Relaxed structures from a DFT study of interstitial O in amorphous Ga2O3

They can include metastable forms and reference structures, such as a clean host or a free molecule. Learned potentials proposed many of the starting structures, and made any amorphous part.

A periodic cell (Ga72O109), relaxed in r2SCAN:
181
Lattice="12.8193 0 0 0 12.8193 0 0 0 12.8193" pbc="T T T"
O 3.831 7.924 0.121
Ga 8.292 9.363 0.109
O 12.056 9.665 0.067
O 10.614 2.287 0.273
Ga 11.488 3.897 0.317
O 2.745 12.618 0.263
O 8.142 3.853 0.487
Ga 6.434 1.72 0.64
O 1.742 9.799 0.571
O 5.705 0.044 0.692
Ga 1.623 1.188 0.729
O 8.148 11.129 0.715
Ga 1.816 4.682 0.909
O 10.496 12.22 0.865
Ga 4.769 6.452 0.951
O 0.493 7.322 0.999
Ga 3.157 10.97 1.046
Ga 11.478 6.834 1.335
O 8.614 8.121 1.339
O 0.097 0.352 1.423
O 6.545 5.488 1.449
O 2.03 2.85 1.491
Ga 11.176 1.093 1.571
O 11.011 5.096 1.69
Ga 0.205 9.169 1.752
O 3.532 5.473 1.879
Ga 7.391 7.042 2.036
O 5.698 7.828 1.98
O 4.815 10.68 2.066
Ga 7.446 3.985 2.23
Ga 9.092 11.971 2.165
O 6.456 2.423 2.328
O 12.043 2.79 2.446
O 11.488 8.194 2.546
O 0.992 5.035 2.62
Ga 5.551 12.341 2.586
O 12.395 10.582 2.822
O 2.368 11.326 2.828
O 9.837 0.78 2.935
O 4.32 0.945 2.924
O 1.51 8.473 3.044
Ga 0.513 12.179 3.003
Ga 1.024 2.977 3.053
Ga 5.401 9.27 3.083
O 7.335 12.202 3.082
O 8.93 3.879 3.313
Ga 10.841 3.944 3.343
O 1.62 0.964 3.46
Ga 1.211 6.688 3.492
O 9.475 10.723 3.509
Ga 5.065 2.506 3.622
Ga 3.877 5.343 3.684
O 8.041 6.618 3.71
Ga 10.938 9.541 3.739
O 6.246 4.273 3.982
O 6.995 9.397 4.048
Ga 2.364 9.73 4.038
Ga 3.141 12.738 4.109
O 3.576 3.564 4.16
O 5.613 5.576 4.247
O 4.09 8.988 4.335
Ga 7.862 11.015 4.481
O 12.411 0.035 4.553
O 2.73 6.424 4.572
O 4.84 11.97 4.569
Ga 9.719 1.25 4.743
Ga 8.655 5.139 4.653
O 10.535 5.344 4.674
Ga 8.126 8.089 4.815
O 10.964 2.662 4.872
O 1.021 3.082 4.91
O 9.943 8.261 4.887
O 0.293 6.916 5.143
O 1.818 10.958 5.21
Ga 0.827 1.201 5.326
O 5.702 1.997 5.298
O 11.641 10.012 5.458
Ga 5.812 0.22 5.715
O 8.409 2.11 5.746
O 2.537 0.627 5.82
Ga 2.604 3.554 5.778
Ga 11.553 6.301 5.859
Ga 11.714 11.8 5.883
O 7.408 12.168 5.866
O 10.046 12.599 5.919
Ga 6.607 3.347 6.217
O 7.708 4.915 6.17
Ga 4.218 8.681 6.169
Ga 1.827 6.82 6.324
O 8.58 9.964 6.305
O 7.274 7.628 6.407
O 2.388 8.629 6.408
Ga 11.594 3.164 6.508
Ga 10.375 9.18 6.574
O 12.33 4.811 6.763
O 5.466 9.847 6.838
O 2.367 5.056 6.876
O 0.014 1.839 6.957
O 5.239 4.495 6.994
Ga 6.31 6.067 6.958
Ga 1.561 10.537 6.961
O 4.737 7.233 7.231
O 10.804 7.4 7.198
Ga 8.787 11.743 7.236
O 0.156 11.869 7.23
O 3.226 2.656 7.273
O 4.989 0.231 7.423
Ga 7.187 9.246 7.398
Ga 8.816 2.087 7.541
Ga 3.173 0.785 7.553
O 10.345 3.073 7.9
O 10.445 10.564 7.934
O 3.099 11.239 7.876
O 7.206 2.835 7.96
Ga 5.224 11.314 7.953
O 0.903 6.847 8.077
O 8.925 0.427 8.339
Ga 3.669 4.215 8.257
Ga 0.559 5.036 8.339
O 7.188 11.082 8.322
O 0.641 9.808 8.479
Ga 0.206 1.251 8.693
O 6.697 5.829 8.834
Ga 12.047 11.059 8.82
Ga 10.841 6.817 8.957
Ga 4.265 7.38 9.026
O 1.992 0.794 9.056
O 11.708 0.085 9.2
O 7.516 8.745 9.167
O 1.71 4.047 9.333
Ga 6.655 3.987 9.264
O 11.703 5.213 9.311
Ga 0.909 8.195 9.335
O 2.885 8.56 9.271
O 3.644 5.728 9.445
Ga 3.104 10.347 9.508
O 4.901 3.383 9.566
Ga 10.884 3.566 9.737
O 4.96 10.611 9.669
Ga 10.055 0.531 9.793
O 12.464 2.599 9.88
O 9.276 6.668 9.863
O 11.804 8.087 9.875
Ga 7.282 7.117 10.069
Ga 6.872 10.306 10.071
O 9.687 2.224 10.332
O 5.383 7.787 10.405
O 2.032 11.225 10.714
O 7.598 3.866 10.809
O 12.115 10.858 10.771
Ga 2.354 0.211 10.915
O 4.199 0.626 10.891
Ga 1.121 3.205 10.947
O 6.762 11.956 11.021
Ga 4.473 2.459 11.095
O 9.62 12.176 11.093
Ga 3.537 5.193 11.191
O 1.167 8.454 11.193
O 2.978 3.452 11.556
O 10.33 4.351 11.587
Ga 9.448 5.976 11.572
Ga 11.226 8.54 11.558
O 1.253 1.435 11.709
O 7.665 6.412 11.815
O 6.828 9.344 11.793
O 9.715 9.61 11.756
Ga 0.795 10.213 11.75
Ga 5.016 8.882 11.886
Ga 5.125 12.133 11.895
Ga 9.019 2.783 12.008
O 5.077 5.566 12.131
Ga 10.819 11.156 12.174
Ga 8.137 12.36 12.155
Ga 6.747 4.699 12.284
O 2.245 5.879 12.32
O 4.258 10.552 12.255
O 5.603 2.935 12.428
O 10.758 6.987 12.447
O 0.367 4.062 12.495
O 8.038 1.275 12.664
Ga 1.957 7.689 12.69

A periodic cell (Ga72O109), relaxed in HSE06:
181
Lattice="12.8193 0 0 0 12.8193 0 0 0 12.8193" pbc="T T T"
O 3.83 7.915 0.108
Ga 8.283 9.379 0.102
O 12.06 9.667 0.062
O 10.61 2.303 0.284
Ga 11.483 3.909 0.308
O 2.744 12.621 0.28
O 8.131 3.855 0.479
Ga 6.439 1.729 0.634
O 1.739 9.812 0.579
O 5.708 0.055 0.688
Ga 1.617 1.187 0.722
O 8.158 11.145 0.702
Ga 1.811 4.681 0.916
O 10.502 12.228 0.858
Ga 4.766 6.449 0.951
O 0.489 7.334 0.989
Ga 3.151 10.977 1.053
Ga 11.482 6.841 1.331
O 8.573 8.138 1.332
O 0.095 0.368 1.44
O 6.553 5.505 1.441
O 2.012 2.849 1.488
Ga 11.174 1.101 1.57
O 11.031 5.102 1.687
Ga 0.204 9.17 1.751
O 3.534 5.47 1.875
Ga 7.37 7.06 2.049
O 5.671 7.826 2.003
O 4.804 10.691 2.077
Ga 7.445 3.998 2.221
Ga 9.1 11.975 2.157
O 6.465 2.435 2.315
O 12.036 2.798 2.461
O 11.482 8.202 2.537
O 1.001 5.044 2.623
Ga 5.556 12.35 2.576
O 12.396 10.583 2.818
O 9.848 0.775 2.938
O 4.342 0.968 2.92
O 2.368 11.339 2.854
O 1.503 8.468 3.049
Ga 0.513 12.179 3.01
Ga 1.013 2.971 3.051
Ga 5.382 9.278 3.095
O 7.337 12.203 3.068
O 8.931 3.913 3.301
Ga 10.836 3.953 3.345
O 1.622 0.973 3.459
Ga 1.221 6.686 3.508
O 9.467 10.722 3.496
Ga 5.092 2.522 3.626
Ga 3.876 5.34 3.676
O 8.031 6.638 3.716
Ga 10.93 9.543 3.734
O 6.243 4.282 3.957
Ga 2.35 9.734 4.041
O 6.981 9.406 4.053
Ga 3.158 12.776 4.08
O 3.595 3.567 4.169
O 5.614 5.553 4.22
O 4.076 9.007 4.35
Ga 7.857 11.022 4.463
O 12.425 0.034 4.561
Ga 8.658 5.16 4.645
O 2.739 6.417 4.573
O 4.843 11.997 4.555
Ga 9.735 1.243 4.745
O 10.537 5.348 4.683
Ga 8.114 8.106 4.823
O 10.961 2.67 4.878
O 1.037 3.075 4.907
O 9.927 8.275 4.884
O 0.303 6.893 5.156
O 1.742 10.902 5.227
Ga 0.841 1.199 5.323
O 5.726 2.001 5.299
O 11.62 10.015 5.45
Ga 5.819 0.223 5.713
O 8.425 2.097 5.746
O 2.538 0.601 5.811
Ga 2.61 3.567 5.772
Ga 11.566 6.283 5.874
Ga 11.726 11.793 5.882
O 7.41 12.163 5.856
O 10.056 12.591 5.915
Ga 6.617 3.349 6.227
O 7.702 4.916 6.152
Ga 4.216 8.67 6.179
Ga 1.831 6.808 6.337
O 8.576 9.961 6.315
O 7.274 7.631 6.411
O 2.401 8.597 6.444
Ga 11.602 3.15 6.511
Ga 10.37 9.178 6.567
O 12.339 4.795 6.775
O 5.46 9.841 6.839
O 2.39 5.057 6.876
O 0.021 1.826 6.953
O 5.254 4.494 7.003
Ga 6.322 6.069 6.972
Ga 1.551 10.519 6.978
O 4.756 7.235 7.248
O 10.811 7.397 7.194
Ga 8.787 11.736 7.226
O 0.143 11.853 7.246
O 3.224 2.659 7.263
O 4.976 0.214 7.409
Ga 7.18 9.251 7.401
Ga 3.174 0.795 7.537
Ga 8.825 2.076 7.534
O 10.355 3.052 7.9
O 10.444 10.552 7.934
O 3.095 11.208 7.878
O 7.227 2.84 7.957
Ga 5.207 11.303 7.95
O 0.902 6.836 8.093
O 8.936 0.419 8.332
Ga 3.682 4.215 8.251
O 7.174 11.084 8.319
Ga 0.545 5.035 8.362
O 0.638 9.8 8.495
Ga 0.206 1.237 8.686
O 6.716 5.821 8.836
Ga 12.038 11.051 8.824
O 1.995 0.783 9.039
Ga 10.839 6.825 8.956
Ga 4.262 7.372 9.034
O 11.71 0.081 9.209
O 7.502 8.75 9.168
Ga 6.659 3.981 9.262
O 1.705 4.06 9.344
O 11.681 5.208 9.303
Ga 0.91 8.189 9.344
O 2.884 8.547 9.294
O 3.664 5.713 9.453
Ga 3.096 10.335 9.512
O 4.909 3.366 9.552
Ga 10.89 3.554 9.732
O 4.949 10.608 9.668
Ga 10.056 0.527 9.79
O 12.476 2.598 9.865
O 9.28 6.688 9.863
O 11.81 8.071 9.893
Ga 7.281 7.121 10.065
Ga 6.855 10.309 10.065
O 9.703 2.219 10.339
O 5.382 7.787 10.406
O 2.038 11.223 10.722
O 7.598 3.859 10.806
O 12.117 10.86 10.777
Ga 2.356 0.209 10.899
O 4.193 0.625 10.901
Ga 1.123 3.203 10.947
O 6.753 11.952 11.024
Ga 4.477 2.456 11.086
O 9.619 12.18 11.091
Ga 3.535 5.185 11.197
O 1.173 8.457 11.2
O 2.984 3.444 11.543
O 10.328 4.356 11.583
Ga 9.448 5.981 11.562
Ga 11.222 8.542 11.566
O 1.262 1.429 11.701
O 7.666 6.402 11.795
O 6.821 9.351 11.789
O 9.719 9.616 11.766
Ga 0.795 10.21 11.754
Ga 5.012 8.884 11.881
Ga 5.122 12.134 11.902
Ga 9.017 2.788 12.005
O 5.073 5.556 12.137
Ga 8.134 12.369 12.141
Ga 10.816 11.159 12.171
Ga 6.747 4.702 12.274
O 2.245 5.87 12.327
O 4.264 10.554 12.266
O 5.607 2.929 12.413
O 0.364 4.056 12.492
O 10.742 6.994 12.453
O 8.035 1.28 12.649
Ga 1.956 7.681 12.688

A periodic cell (Ga72O109, charge -1, net moment 1 μB), relaxed in r2SCAN:
181
Lattice="12.8193 0 0 0 12.8193 0 0 0 12.8193" pbc="T T T"
O 3.808 7.955 0.136
Ga 8.328 9.361 0.092
O 12.06 9.696 0.113
O 10.567 2.299 0.278
Ga 11.388 3.922 0.285
O 2.759 12.63 0.283
O 8.067 3.822 0.518
Ga 6.481 1.759 0.624
O 1.752 9.826 0.615
O 5.736 0.074 0.666
Ga 1.607 1.171 0.716
O 8.17 11.128 0.699
Ga 1.573 4.603 0.82
O 10.501 12.247 0.854
O 0.476 7.329 1.009
Ga 4.776 6.553 1.057
Ga 3.167 10.995 1.068
Ga 11.46 6.866 1.348
O 8.742 8.115 1.306
O 0.091 0.352 1.435
O 1.982 2.854 1.429
O 6.59 5.596 1.431
Ga 11.179 1.123 1.575
O 11.011 5.117 1.679
O 5.829 8.024 1.832
Ga 0.225 9.135 1.808
Ga 7.46 7.121 2.014
O 4.811 10.77 2.049
Ga 9.098 11.995 2.148
O 6.584 2.302 2.345
Ga 7.341 4.006 2.29
O 12.053 2.829 2.443
O 3.665 5.98 2.357
O 1.089 5.023 2.592
O 11.47 8.222 2.55
Ga 5.573 12.434 2.563
O 12.428 10.571 2.849
O 9.859 0.788 2.941
O 4.331 1.07 2.867
O 2.364 11.41 2.89
O 1.614 8.433 3.034
Ga 0.515 12.186 3.02
Ga 1.059 3.011 3.064
Ga 5.397 9.338 3.055
O 7.351 12.213 3.054
O 8.896 3.961 3.304
Ga 10.81 3.957 3.337
O 1.617 1.057 3.437
Ga 1.696 6.605 3.435
O 9.479 10.747 3.491
Ga 5.122 2.612 3.604
O 6.006 4.329 3.716
Ga 10.92 9.555 3.739
O 7.887 6.654 3.755
Ga 3.185 0.07 4.027
Ga 4.458 5.417 3.951
O 6.987 9.432 4.043
Ga 2.342 9.777 4.048
O 3.615 3.686 4.232
O 4.066 9.147 4.281
Ga 7.866 11.036 4.462
O 4.863 12.082 4.504
O 12.431 0.056 4.553
Ga 8.642 5.197 4.653
O 10.53 5.383 4.657
Ga 9.739 1.226 4.757
O 2.947 6.338 4.831
O 10.95 2.679 4.854
O 1.033 3.12 4.927
Ga 8.086 8.129 4.852
O 9.909 8.268 4.856
O 5.256 6.807 5.046
O 0.464 6.818 5.078
O 1.547 10.822 5.235
Ga 0.841 1.244 5.309
O 5.701 2.034 5.307
O 11.606 10.012 5.461
Ga 5.843 0.256 5.709
O 8.422 2.077 5.74
O 2.513 0.55 5.785
Ga 2.627 3.641 5.779
Ga 11.667 6.307 5.775
O 7.432 12.193 5.846
Ga 11.78 11.788 5.888
O 10.093 12.585 5.937
Ga 4.352 8.434 6.015
O 7.573 4.912 6.078
Ga 6.517 3.368 6.28
O 8.579 9.971 6.287
Ga 1.854 6.846 6.397
Ga 11.574 3.168 6.492
O 7.376 7.61 6.489
O 2.521 8.592 6.471
Ga 10.359 9.161 6.562
O 5.489 9.782 6.714
O 12.314 4.806 6.752
O 12.798 1.822 6.928
Ga 6.2 6.121 6.928
O 5.146 4.51 7.005
O 2.298 5.039 6.992
Ga 1.58 10.433 6.984
O 10.879 7.387 7.137
Ga 8.794 11.729 7.226
O 3.201 2.642 7.257
O 0.159 11.868 7.293
O 4.963 0.168 7.383
Ga 7.178 9.25 7.404
Ga 3.17 0.783 7.507
Ga 8.794 2.073 7.526
O 4.79 7.303 7.478
Ga 5.146 11.208 7.847
O 10.317 3.077 7.876
O 3.088 11.181 7.885
O 7.191 2.842 7.97
O 10.423 10.52 7.953
O 0.889 6.847 8.118
O 8.904 0.418 8.337
Ga 3.588 4.184 8.335
Ga 0.584 5.013 8.3
O 7.161 11.066 8.284
O 0.629 9.765 8.488
Ga 0.172 1.157 8.63
O 6.699 5.798 8.822
Ga 12.025 11.018 8.826
Ga 10.865 6.794 8.899
O 1.978 0.768 9.018
O 11.673 0.044 9.231
Ga 4.225 7.375 9.184
O 7.497 8.748 9.182
O 1.7 3.992 9.32
Ga 6.627 3.99 9.284
O 11.72 5.186 9.303
Ga 0.881 8.177 9.393
O 2.834 8.534 9.453
Ga 3.102 10.324 9.54
O 4.875 3.356 9.577
O 3.599 5.706 9.566
O 4.955 10.542 9.605
Ga 10.882 3.547 9.695
Ga 10.023 0.526 9.799
O 12.444 2.544 9.817
O 9.287 6.647 9.795
O 11.785 8.07 9.854
Ga 7.274 7.104 10.033
Ga 6.842 10.318 10.046
O 9.671 2.233 10.314
O 5.403 7.747 10.515
O 2.013 11.215 10.728
O 7.541 3.86 10.844
O 12.108 10.811 10.778
Ga 2.333 0.204 10.861
O 4.17 0.62 10.88
Ga 1.085 3.139 10.89
O 6.724 11.968 10.989
Ga 4.449 2.448 11.122
O 9.598 12.15 11.082
Ga 3.533 5.166 11.305
O 1.058 8.419 11.278
Ga 9.472 6.03 11.525
O 2.927 3.425 11.561
O 10.268 4.362 11.57
Ga 11.293 8.555 11.56
O 1.219 1.395 11.689
O 9.749 9.593 11.744
O 7.685 6.429 11.783
O 6.848 9.393 11.805
Ga 0.791 10.219 11.803
Ga 5.11 12.154 11.906
Ga 8.956 2.815 11.976
Ga 5.055 8.897 11.953
Ga 8.104 12.344 12.128
O 4.252 10.564 12.239
Ga 10.809 11.154 12.18
Ga 6.744 4.76 12.329
O 5.036 5.561 12.269
O 0.255 4.052 12.391
O 10.807 6.982 12.418
O 5.545 2.942 12.465
O 2.283 5.854 12.488
O 8.027 1.273 12.571
Ga 1.954 7.697 12.746

A periodic cell (Ga72O109, charge -1, net moment 1 μB), relaxed in HSE06:
181
Lattice="12.8193 0 0 0 12.8193 0 0 0 12.8193" pbc="T T T"
O 3.819 7.943 0.124
Ga 8.321 9.379 0.089
O 12.068 9.691 0.098
O 10.566 2.31 0.287
Ga 11.39 3.928 0.287
O 2.749 12.63 0.297
O 8.058 3.816 0.511
Ga 6.488 1.763 0.62
O 1.755 9.825 0.618
O 5.735 0.082 0.665
Ga 1.603 1.174 0.717
O 8.179 11.146 0.686
Ga 1.584 4.612 0.841
O 10.508 12.249 0.848
O 0.471 7.338 0.997
Ga 4.788 6.542 1.05
Ga 3.164 10.998 1.072
Ga 11.465 6.867 1.343
O 8.706 8.14 1.308
O 1.966 2.855 1.438
O 6.611 5.611 1.416
O 0.089 0.368 1.45
Ga 11.175 1.127 1.575
O 11.022 5.121 1.68
Ga 0.223 9.136 1.802
O 5.805 8.011 1.873
Ga 7.447 7.136 2.03
O 4.802 10.774 2.064
Ga 9.106 11.992 2.143
O 6.59 2.303 2.338
Ga 7.332 4.012 2.279
O 3.668 5.914 2.301
O 12.038 2.833 2.458
O 11.464 8.226 2.538
O 1.073 5.026 2.6
Ga 5.575 12.438 2.558
O 12.428 10.57 2.842
O 9.869 0.777 2.943
O 4.342 1.071 2.877
O 2.361 11.404 2.902
O 1.592 8.421 3.047
Ga 0.516 12.184 3.022
O 7.352 12.21 3.043
Ga 1.038 3.003 3.066
Ga 5.386 9.345 3.071
O 8.888 3.985 3.293
Ga 10.797 3.962 3.343
O 1.619 1.05 3.442
Ga 1.619 6.601 3.485
O 9.473 10.741 3.483
Ga 5.136 2.61 3.608
O 5.985 4.332 3.68
Ga 10.915 9.552 3.734
O 7.878 6.671 3.768
Ga 4.413 5.396 3.911
Ga 3.189 0.069 4.024
Ga 2.332 9.765 4.049
O 6.977 9.441 4.059
O 3.624 3.666 4.253
O 4.06 9.146 4.299
Ga 7.862 11.043 4.448
O 4.869 12.092 4.503
O 12.443 0.048 4.561
Ga 8.628 5.207 4.646
O 10.515 5.378 4.674
Ga 9.753 1.218 4.758
O 2.922 6.32 4.802
O 10.947 2.682 4.86
O 1.038 3.107 4.926
Ga 8.082 8.142 4.867
O 9.901 8.275 4.86
O 5.245 6.769 5.033
O 0.434 6.812 5.099
O 1.54 10.796 5.244
Ga 0.851 1.234 5.311
O 5.725 2.035 5.309
O 11.595 10.01 5.451
Ga 5.848 0.255 5.708
O 8.439 2.059 5.742
O 2.519 0.543 5.785
Ga 2.622 3.645 5.782
Ga 11.649 6.292 5.8
O 7.432 12.181 5.842
Ga 11.784 11.778 5.886
O 10.099 12.572 5.929
Ga 4.335 8.458 6.04
O 7.555 4.908 6.064
Ga 6.507 3.37 6.3
O 8.58 9.964 6.305
Ga 1.856 6.827 6.386
Ga 11.584 3.155 6.494
O 7.366 7.615 6.494
O 2.512 8.571 6.476
Ga 10.361 9.162 6.561
O 5.482 9.78 6.74
O 12.316 4.794 6.762
O 12.807 1.812 6.93
Ga 6.212 6.116 6.945
O 5.156 4.508 7.035
O 2.302 5.036 6.996
Ga 1.576 10.432 6.992
O 10.873 7.388 7.147
Ga 8.798 11.727 7.218
O 3.196 2.646 7.259
O 0.154 11.849 7.292
O 4.957 0.164 7.375
Ga 7.177 9.251 7.411
Ga 3.172 0.792 7.502
Ga 8.802 2.069 7.52
O 4.788 7.292 7.462
O 10.329 3.059 7.878
O 10.435 10.517 7.949
O 3.09 11.165 7.884
Ga 5.147 11.213 7.86
O 7.208 2.849 7.972
O 0.889 6.843 8.121
O 8.919 0.414 8.329
Ga 3.589 4.183 8.342
Ga 0.582 5.018 8.311
O 7.154 11.068 8.287
O 0.637 9.767 8.502
Ga 0.182 1.165 8.637
O 6.712 5.798 8.827
Ga 12.029 11.02 8.828
Ga 10.871 6.802 8.909
O 1.984 0.759 9.013
O 11.684 0.05 9.226
Ga 4.227 7.367 9.174
O 7.495 8.754 9.187
O 1.7 4.006 9.331
Ga 6.626 3.988 9.283
O 11.711 5.185 9.297
Ga 0.892 8.175 9.393
O 2.844 8.531 9.434
Ga 3.098 10.319 9.536
O 4.881 3.346 9.575
O 3.615 5.699 9.572
O 4.949 10.556 9.615
Ga 10.892 3.541 9.692
Ga 10.034 0.528 9.79
O 12.46 2.551 9.819
O 9.296 6.664 9.801
O 11.801 8.059 9.879
Ga 7.277 7.11 10.032
Ga 6.832 10.318 10.047
O 9.692 2.232 10.321
O 5.402 7.76 10.498
O 2.029 11.213 10.737
O 7.546 3.858 10.838
O 12.121 10.827 10.781
Ga 2.339 0.202 10.861
O 4.169 0.621 10.898
Ga 1.092 3.148 10.902
O 6.728 11.96 10.996
Ga 4.454 2.447 11.121
O 9.61 12.162 11.078
Ga 3.537 5.165 11.312
O 1.097 8.424 11.271
Ga 9.472 6.027 11.519
O 2.937 3.425 11.557
O 10.272 4.366 11.573
Ga 11.279 8.556 11.569
O 1.235 1.398 11.689
O 7.689 6.421 11.766
O 6.842 9.391 11.805
O 9.752 9.606 11.753
Ga 0.799 10.209 11.797
Ga 5.049 8.898 11.942
Ga 5.117 12.152 11.912
Ga 8.96 2.818 11.973
Ga 8.115 12.354 12.115
Ga 10.818 11.161 12.174
Ga 6.751 4.76 12.319
O 5.046 5.558 12.259
O 4.264 10.567 12.255
O 0.264 4.05 12.408
O 10.785 6.991 12.428
O 5.553 2.938 12.455
O 2.28 5.849 12.486
O 8.025 1.277 12.557
Ga 1.961 7.692 12.748

A periodic cell (Ga72O109, charge -2), relaxed in r2SCAN:
181
Lattice="12.8193 0 0 0 12.8193 0 0 0 12.8193" pbc="T T T"
Ga 8.333 9.361 0.105
O 12.063 9.701 0.137
O 3.798 7.949 0.168
O 10.553 2.275 0.275
Ga 11.378 3.898 0.299
O 2.893 12.627 0.37
O 8.012 3.804 0.53
Ga 6.49 1.783 0.637
Ga 1.587 4.486 0.644
O 1.746 9.866 0.638
O 5.785 0.071 0.691
Ga 1.646 1.099 0.655
O 8.178 11.124 0.721
O 10.514 12.231 0.859
O 0.505 7.332 1.019
Ga 4.811 6.566 1.07
Ga 3.184 10.973 1.12
O 1.998 2.787 1.339
O 8.76 8.096 1.289
O 0.116 0.31 1.395
Ga 11.491 6.853 1.384
O 6.575 5.617 1.45
Ga 11.196 1.104 1.558
O 11.034 5.106 1.701
O 5.862 8.063 1.805
Ga 0.239 9.13 1.827
Ga 7.475 7.132 2.032
O 4.828 10.769 2.075
Ga 9.118 11.974 2.168
Ga 7.327 4.029 2.314
O 6.57 2.327 2.361
O 12.061 2.821 2.393
O 1.16 4.986 2.406
O 3.74 6.103 2.453
O 11.477 8.23 2.554
Ga 5.597 12.442 2.588
O 9.888 0.768 2.939
O 4.356 1.091 2.88
O 12.459 10.554 2.89
Ga 1.081 3.028 2.969
O 1.66 8.412 3.008
O 2.365 11.404 2.96
Ga 0.526 12.184 3.01
Ga 5.415 9.333 3.084
O 7.374 12.194 3.081
Ga 1.935 6.552 3.153
O 8.904 3.943 3.285
Ga 10.816 3.949 3.339
O 1.621 1.086 3.395
O 9.507 10.73 3.508
Ga 5.128 2.652 3.627
O 7.968 6.645 3.74
O 6.047 4.364 3.769
Ga 10.953 9.539 3.791
Ga 3.199 0.097 4.006
O 7.019 9.407 4.05
Ga 4.505 5.525 4.124
Ga 2.335 9.745 4.082
O 3.667 3.735 4.218
O 4.063 9.106 4.277
O 12.468 0.049 4.546
Ga 7.897 11.011 4.5
O 4.875 12.091 4.503
Ga 8.627 5.154 4.657
O 10.506 5.345 4.7
Ga 9.76 1.214 4.752
O 10.979 2.667 4.815
O 1.032 3.189 4.83
O 2.694 6.124 4.771
Ga 8.1 8.088 4.881
O 9.937 8.261 4.893
Ga 0.849 1.315 5.236
O 5.344 6.818 5.174
O 0.256 7.075 5.19
O 5.699 2.041 5.328
O 1.493 10.715 5.314
O 11.585 10.046 5.52
Ga 5.857 0.258 5.712
O 2.489 0.539 5.737
O 8.443 2.084 5.705
Ga 2.573 3.826 5.69
Ga 11.559 6.381 5.816
O 7.452 12.22 5.849
Ga 11.822 11.815 5.912
Ga 4.44 8.325 5.993
O 10.122 12.607 5.958
O 7.594 4.901 6.109
Ga 6.473 3.408 6.289
Ga 1.718 6.846 6.293
O 8.585 10.014 6.284
Ga 11.561 3.213 6.455
O 2.597 8.492 6.485
O 7.529 7.616 6.57
Ga 10.337 9.174 6.607
O 5.528 9.791 6.646
O 12.803 1.873 6.843
O 12.29 4.843 6.753
Ga 6.234 6.178 6.885
O 5.139 4.558 7.022
O 2.26 5.097 7.026
Ga 1.697 10.203 7.006
O 3.176 2.724 7.151
O 10.757 7.399 7.22
Ga 8.792 11.741 7.24
O 4.923 0.143 7.361
Ga 3.188 0.895 7.408
Ga 7.181 9.25 7.423
O 0.109 11.999 7.383
Ga 8.772 2.078 7.491
O 4.954 7.42 7.592
O 10.3 3.074 7.834
Ga 5.104 11.162 7.816
O 3.103 11.059 7.91
O 7.164 2.83 7.959
O 10.389 10.524 8.003
O 0.831 6.865 8.144
O 8.88 0.438 8.34
Ga 3.578 4.214 8.293
Ga 0.572 5.034 8.296
O 7.154 11.074 8.292
Ga 0.115 0.997 8.453
O 0.588 9.75 8.452
O 6.734 5.787 8.832
Ga 11.997 11.019 8.844
O 1.98 0.786 8.891
Ga 10.844 6.791 8.955
Ga 4.244 7.391 9.22
O 7.481 8.761 9.217
O 11.627 0.032 9.316
O 1.702 4.021 9.319
Ga 6.609 3.991 9.274
O 11.694 5.166 9.326
Ga 0.854 8.177 9.411
O 3.627 5.709 9.544
O 2.816 8.51 9.488
O 4.846 3.344 9.561
Ga 10.906 3.499 9.632
Ga 3.134 10.287 9.603
O 4.969 10.5 9.594
O 12.462 2.484 9.68
Ga 9.972 0.526 9.822
O 9.281 6.676 9.875
O 11.778 8.065 9.903
Ga 7.28 7.099 10.042
Ga 6.832 10.342 10.06
O 9.679 2.253 10.315
O 5.399 7.716 10.589
Ga 2.316 0.219 10.659
O 2.014 11.228 10.723
Ga 1.05 3.071 10.795
O 12.109 10.81 10.795
O 4.138 0.619 10.86
O 7.499 3.828 10.851
O 6.655 11.978 11.025
Ga 4.421 2.446 11.114
O 9.535 12.142 11.097
Ga 3.527 5.158 11.266
O 1.057 8.455 11.295
O 1.247 1.332 11.627
O 2.891 3.425 11.556
O 10.226 4.366 11.634
Ga 9.457 6.037 11.592
Ga 11.298 8.549 11.608
O 7.657 6.41 11.812
O 6.857 9.41 11.826
O 9.754 9.587 11.757
Ga 0.786 10.248 11.834
Ga 8.945 2.833 11.973
Ga 5.076 8.893 12
Ga 5.033 12.181 11.969
Ga 10.786 11.16 12.171
Ga 8.039 12.343 12.159
O 0.212 3.976 12.3
Ga 6.718 4.751 12.326
O 4.996 5.52 12.307
O 4.241 10.543 12.251
O 2.253 5.851 12.416
O 5.502 2.916 12.471
O 10.826 6.971 12.46
O 8.021 1.284 12.566
Ga 1.956 7.686 12.722
